Relaxed structures: P4/mmm Sr2Nb5O9(001) on Pnma PtSi(011)

7 cells of Sr2Nb5O9(001) on 3 of PtSi(011), with [210] along [11-1]; the film is strained by +1.1% and −3.6% in the plane and +0.9% along its normal. The learned potential PET-MAD placed the film on the substrate, for up to three pairs of terminations. DFT then relaxed up to 6 Å on each side of the interface, with the rest of the substrate held and the rest of the film rigid, and the same atoms of each slab alone.

The interface (35 Nb, 63 O, 48 Pt, 48 Si and 14 Sr atoms), relaxed in r2SCAN+rVV10:
208
Lattice="5.6106 6.9418 0 -11.2212 6.9418 0 0 0 38.4" pbc="T T F"
Si -0.97 3.049 7.443
Si -7.446 6.523 7.448
Si -1.835 6.523 7.448
Si 3.776 6.523 7.448
Si -6.581 9.991 7.443
Si -0.97 9.991 7.443
Pt -5.614 5.12 8.26
Pt -0.003 5.12 8.26
Pt -8.42 8.592 8.256
Pt -2.809 8.592 8.256
Pt 2.801 8.592 8.256
Pt -5.614 12.062 8.26
Pt -0.045 1.035 8.494
Pt -2.765 4.506 8.49
Pt 2.845 4.506 8.49
Pt -5.656 7.977 8.494
Pt -0.045 7.977 8.494
Pt -2.765 11.448 8.49
Si -4.596 3.086 9.221
Si 1.015 3.086 9.221
Si -9.436 6.558 9.225
Si -3.825 6.558 9.225
Si 1.786 6.558 9.225
Si -4.596 10.027 9.221
Si -1.773 1.318 10.373
Si -6.643 4.788 10.376
Si -1.032 4.788 10.376
Si -7.383 8.26 10.373
Si -1.773 8.26 10.373
Si -6.643 11.73 10.376
Pt -2.805 3.368 11.243
Pt -5.612 6.839 11.245
Pt -0.002 6.839 11.245
Pt -8.416 10.31 11.243
Pt -2.805 10.31 11.243
Pt -5.612 13.781 11.245
Pt 0.022 2.785 11.507
Pt -8.439 6.256 11.505
Pt -2.829 6.256 11.505
Pt 2.782 6.256 11.505
Pt -5.589 9.727 11.507
Pt 0.022 9.727 11.507
Si -4.616 4.842 12.38
Si 0.995 4.842 12.38
Si -9.411 8.313 12.38
Si -3.8 8.313 12.38
Si 1.81 8.313 12.38
Si -4.616 11.784 12.38
Si -1.785 3.118 13.447
Si -6.655 6.595 13.446
Si -1.012 6.599 13.442
Si -7.405 10.074 13.448
Si 4.604 6.597 13.453
Si -1.811 10.082 13.455
Pt -0.019 1.699 14.332
Pt -2.783 5.182 14.295
Pt 2.827 5.184 14.311
Pt -0.025 8.648 14.306
Pt -5.643 8.651 14.29
Pt -2.797 12.133 14.378
Pt -5.611 4.599 14.516
Pt 0.004 4.606 14.546
Pt -8.426 8.088 14.601
Pt -2.81 8.087 14.569
Pt 2.808 8.079 14.557
Pt -5.608 11.554 14.583
Si -3.858 3.175 15.421
Si 1.738 3.184 15.445
Si -4.576 6.648 15.38
Si 1.063 6.648 15.429
Si -10.163 6.648 15.5
Si -3.882 10.107 15.455
Si -1.813 4.84 16.592
Si 3.826 4.874 16.624
Si -6.636 8.34 16.622
Si -1.037 8.326 16.581
Si -0.971 1.369 16.67
Si -7.505 4.836 16.67
Pt -0.024 10.405 17.226
Pt 0.028 3.468 17.316
Pt -2.862 6.912 17.296
Pt 2.772 6.935 17.319
Pt -5.585 10.398 17.363
Pt -2.845 2.792 17.527
Pt -5.642 6.287 17.471
Pt -0.023 6.291 17.488
Pt -8.434 6.87 17.473
Pt -8.428 9.744 17.549
Pt -2.858 9.72 17.591
Pt -5.561 13.204 17.629
Si -3.847 4.88 18.284
Si 1.847 4.93 18.374
Si 0.871 8.431 18.411
Si 0.99 1.454 18.484
Si -4.644 8.307 18.51
Si -3.842 11.692 18.66
O -3.614 11.635 20.325
Sr -6.677 9.779 20.382
Sr -1.87 7.99 20.474
Sr -6.649 5.609 20.565
Sr 2.381 7.254 20.745
Sr 0.753 3.559 20.861
O -1.363 2.092 21.02
O -5.168 3.507 21.032
O 3.909 5.217 20.967
O -0.696 5.771 20.984
O -8.129 7.777 20.962
Sr -5.169 13.504 20.998
Sr -2.811 4.372 21.069
O -4.114 6.565 21.067
O -0.018 8.013 22.628
O -3.933 9.002 22.626
O 1.633 5.509 22.71
O -7.998 9.967 22.705
O 0.827 1.536 22.783
Nb 3.617 4.985 22.825
Nb -0.382 6.046 22.835
Nb -4.371 7.009 22.846
Nb -8.375 7.969 22.791
Nb 0.36 10.004 22.815
O -1.633 10.562 22.81
Nb -1.224 2.026 22.906
Nb -3.603 10.949 22.874
O -5.558 11.413 22.881
O -3.231 2.543 23.009
O -0.772 4.005 23.027
O -8.869 5.995 22.952
O 4.016 7.003 22.991
O -6.332 7.43 22.952
O -2.33 6.528 23.116
O -4.755 5.026 23.253
O -3.591 10.845 24.748
O 3.613 4.954 24.8
Sr -6.741 5.519 24.848
O -0.217 6.061 24.811
O -4.339 7.192 24.849
O -8.369 8.05 24.801
O 0.293 9.847 24.827
O -1.118 1.998 24.864
Sr 1.208 3.539 24.92
Sr -2.804 4.548 24.887
Sr 2.006 7.538 24.928
Sr -1.979 8.463 24.925
Sr -5.995 9.418 24.892
Sr -5.205 13.481 24.907
O 0.834 1.546 26.766
O -3.174 2.538 26.766
O -0.769 4.024 26.765
O -4.776 5.015 26.765
O 1.635 5.513 26.766
O -8.784 6.007 26.765
O -2.372 6.505 26.766
O 4.04 6.999 26.765
O -6.38 7.496 26.766
O 0.033 7.99 26.765
O -3.975 8.982 26.765
O -7.982 9.974 26.765
O -1.571 10.472 26.766
O -5.578 11.463 26.766
Nb -1.168 2.041 26.9
Nb 3.641 5.016 26.9
Nb -0.366 6.008 26.9
Nb -4.374 7 26.9
Nb -8.381 7.991 26.9
Nb 0.435 9.975 26.9
Nb -3.572 10.966 26.9
O 1.238 3.527 28.819
O -2.769 4.518 28.819
O -6.777 5.51 28.819
O 2.04 7.493 28.819
O -1.968 8.485 28.819
O -5.976 9.477 28.819
O -5.174 13.444 28.819
Nb 0.836 1.544 28.967
Nb -3.172 2.535 28.967
Nb -0.767 4.019 28.958
Nb -4.775 5.011 28.958
Nb 1.637 5.51 28.967
Nb -8.783 6.003 28.958
Nb -2.37 6.502 28.967
Nb 4.042 6.995 28.958
Nb -6.378 7.494 28.967
Nb 0.034 7.986 28.958
Nb -3.974 8.978 28.958
Nb -7.981 9.97 28.958
Nb -1.569 10.469 28.967
Nb -5.577 11.46 28.967
Nb -1.164 2.044 30.92
Nb 3.645 5.019 30.92
Nb -0.363 6.011 30.92
Nb -4.37 7.003 30.92
Nb -8.378 7.995 30.92
Nb 0.439 9.978 30.92
Nb -3.569 10.97 30.92
O 0.835 1.545 31.026
O -3.172 2.537 31.026
O -0.772 4.026 31.044
O -4.779 5.017 31.044
O 1.637 5.512 31.026
O -8.787 6.009 31.044
O -2.371 6.504 31.026
O 4.037 7.001 31.044
O -6.379 7.495 31.026
O 0.03 7.992 31.044
O -3.978 8.984 31.044
O -7.985 9.976 31.044
O -1.569 10.471 31.026
O -5.577 11.462 31.026

The strained slab of P4/mmm Sr2Nb5O9(001) alone (35 Nb, 63 O and 14 Sr atoms), relaxed in r2SCAN+rVV10:
112
Lattice="5.6106 6.9418 0 -11.2212 6.9418 0 0 0 24" pbc="T T F"
O 4.006 4.991 6.933
O -8.369 7.744 6.927
O -1.298 2.285 6.978
O -4.848 3.009 6.954
O -0.602 5.944 6.953
O -4.197 6.855 6.956
O -3.798 11.19 6.961
Sr 1.052 3.603 7.188
Sr -2.784 4.562 7.193
Sr -6.833 5.662 7.193
Sr 2.072 7.747 7.198
Sr -1.975 8.31 7.201
Sr -5.967 9.685 7.194
Sr -5.088 13.367 7.177
O -1.564 10.486 8.648
O 1.659 5.588 8.653
O -8.037 10.017 8.74
O 0.832 1.552 8.795
Nb 3.633 5.064 8.84
O 4.041 7.047 8.834
O -6.35 7.584 8.824
O 0.027 8.02 8.803
O -3.943 9.004 8.77
Nb -1.16 2.073 8.926
Nb -0.345 6.042 8.897
Nb -4.383 7.033 8.893
Nb -8.384 8.04 8.854
Nb 0.415 10.022 8.873
Nb -3.547 10.987 8.893
O -0.7 4.048 9.024
O -4.835 5.056 8.952
O -8.738 6.02 9.025
O -2.361 6.512 9.041
O -3.156 2.584 9.079
O -5.564 11.463 9.093
O 3.542 5.048 10.814
O -0.237 6.068 10.849
O -8.362 8.086 10.827
O 0.333 9.974 10.836
O -3.45 10.874 10.846
O -1.084 1.998 10.874
O -4.406 7.085 10.854
Sr -2.758 4.539 11.029
Sr -5.164 13.463 11.038
Sr 1.256 3.543 11.094
Sr -6.766 5.536 11.082
Sr 2.059 7.527 11.085
Sr -1.966 8.5 11.096
Sr -5.954 9.501 11.069
O 0.851 1.563 12.812
O -3.156 2.555 12.812
O -0.751 4.041 12.812
O -4.759 5.032 12.812
O 1.653 5.53 12.812
O -8.767 6.024 12.812
O -2.355 6.522 12.812
O 4.058 7.016 12.812
O -6.363 7.513 12.812
O 0.05 8.007 12.812
O -3.957 8.999 12.812
O -7.965 9.991 12.812
O -1.553 10.489 12.812
O -5.561 11.48 12.812
Nb -1.15 2.058 12.946
Nb 3.659 5.033 12.946
Nb -0.349 6.025 12.946
Nb -4.356 7.017 12.946
Nb -8.364 8.008 12.946
Nb 0.453 9.992 12.946
Nb -3.555 10.983 12.946
O 1.255 3.544 14.866
O -2.752 4.535 14.866
O -6.76 5.527 14.866
O 2.057 7.511 14.866
O -1.951 8.502 14.866
O -5.958 9.494 14.866
O -5.157 13.461 14.866
Nb 0.853 1.561 15.013
Nb -3.155 2.552 15.013
Nb -0.75 4.037 15.005
Nb -4.758 5.028 15.005
Nb 1.654 5.527 15.013
Nb -8.765 6.02 15.005
Nb -2.353 6.519 15.013
Nb 4.059 7.012 15.005
Nb -6.361 7.511 15.013
Nb 0.051 8.003 15.005
Nb -3.956 8.995 15.005
Nb -7.964 9.987 15.005
Nb -1.552 10.486 15.013
Nb -5.559 11.477 15.013
Nb -1.147 2.062 16.966
Nb 3.662 5.037 16.966
Nb -0.345 6.028 16.966
Nb -4.353 7.02 16.966
Nb -8.361 8.012 16.966
Nb 0.456 9.995 16.966
Nb -3.551 10.987 16.966
O 0.853 1.562 17.073
O -3.155 2.554 17.073
O -0.755 4.043 17.09
O -4.762 5.034 17.09
O 1.654 5.529 17.073
O -8.77 6.026 17.09
O -2.354 6.521 17.073
O 4.055 7.018 17.09
O -6.361 7.513 17.073
O 0.047 8.009 17.09
O -3.961 9.001 17.09
O -7.968 9.993 17.09
O -1.552 10.488 17.073
O -5.56 11.479 17.073

The strained slab of P4/mmm Sr2Nb5O9(001) alone (35 Nb, 63 O and 14 Sr atoms), relaxed in r2SCAN+rVV10:
112
Lattice="5.6106 6.9418 0 -11.2212 6.9418 0 0 0 24" pbc="T T F"
O -0.333 0.657 6.949
O -1.937 3.136 6.938
O -5.944 4.128 6.938
O 0.468 4.624 6.949
O -3.539 5.616 6.949
O 2.872 6.111 6.938
O -7.547 6.607 6.949
O -1.136 7.103 6.938
O -5.143 8.094 6.938
O 1.27 8.591 6.949
O -9.15 9.086 6.938
O -2.738 9.582 6.949
O -6.746 10.574 6.949
O -4.341 12.061 6.938
Nb 2.472 4.128 7.036
Nb -1.535 5.12 7.036
Nb -5.543 6.111 7.036
Nb -9.55 7.103 7.036
Nb 3.274 8.095 7.036
Nb -0.734 9.086 7.036
Nb -4.741 10.078 7.036
Nb -0.335 0.657 9.004
Nb -1.937 3.136 9.006
Nb -5.944 4.129 9.007
Nb 0.468 4.624 9.004
Nb -3.54 5.616 9.004
Nb 2.873 6.112 9.006
Nb -7.547 6.607 9.004
Nb -1.135 7.103 9.007
Nb -5.142 8.095 9.006
Nb 1.27 8.59 9.004
Nb -9.15 9.087 9.007
Nb -2.739 9.582 9.004
Nb -6.746 10.574 9.003
Nb -4.341 12.061 9.006
O 0.067 2.64 9.104
O -3.94 3.632 9.104
O 0.869 6.607 9.104
O -3.139 7.599 9.104
O -7.146 8.59 9.104
O -2.337 11.565 9.104
O -6.345 12.557 9.104
Nb 2.472 4.127 11.049
Nb -1.536 5.119 11.049
Nb -5.544 6.111 11.049
Nb -9.551 7.102 11.049
Nb 3.273 8.094 11.049
Nb -0.734 9.086 11.049
Nb -4.742 10.077 11.049
O -0.334 0.657 11.196
O -1.937 3.135 11.187
O -5.944 4.127 11.187
O 0.468 4.624 11.196
O -3.54 5.615 11.196
O 2.873 6.111 11.187
O -7.547 6.607 11.196
O -1.135 7.102 11.187
O -5.143 8.094 11.187
O 1.27 8.591 11.196
O -9.15 9.086 11.187
O -2.738 9.582 11.196
O -6.746 10.574 11.196
O -4.341 12.061 11.187
Sr 0.067 2.644 12.937
Sr -3.94 3.636 12.937
Sr 0.869 6.611 12.937
Sr -3.139 7.603 12.937
Sr -7.146 8.594 12.937
Sr -2.337 11.569 12.937
Sr -6.345 12.561 12.937
O 2.471 4.123 13.152
O -1.537 5.115 13.152
O -5.544 6.107 13.152
O -9.552 7.098 13.152
O 3.272 8.09 13.152
O -0.735 9.082 13.152
O -4.743 10.073 13.152
O -0.332 0.658 15.122
O -1.934 3.133 15.121
O -5.941 4.125 15.121
Nb 2.474 4.127 15.114
O 0.47 4.625 15.122
Nb -1.534 5.119 15.114
O -3.538 5.617 15.122
Nb -5.541 6.111 15.114
O 2.875 6.108 15.121
O -7.545 6.609 15.122
Nb -9.549 7.102 15.114
O -1.132 7.1 15.121
O -5.14 8.091 15.121
Nb 3.275 8.094 15.114
O 1.271 8.592 15.122
O -9.147 9.083 15.121
Nb -0.732 9.086 15.114
O -2.736 9.584 15.122
Nb -4.74 10.077 15.114
O -6.744 10.575 15.122
O -4.338 12.058 15.121
Sr 0.075 2.643 16.788
Sr -3.933 3.635 16.788
Sr 0.876 6.61 16.788
Sr -3.131 7.601 16.788
Sr -7.139 8.593 16.788
Sr -2.33 11.568 16.788
Sr -6.337 12.56 16.788
O 2.463 4.116 17.085
O -1.544 5.108 17.085
O -5.552 6.1 17.085
O -9.56 7.091 17.085
O 3.265 8.083 17.085
O -0.743 9.075 17.085
O -4.75 10.066 17.085
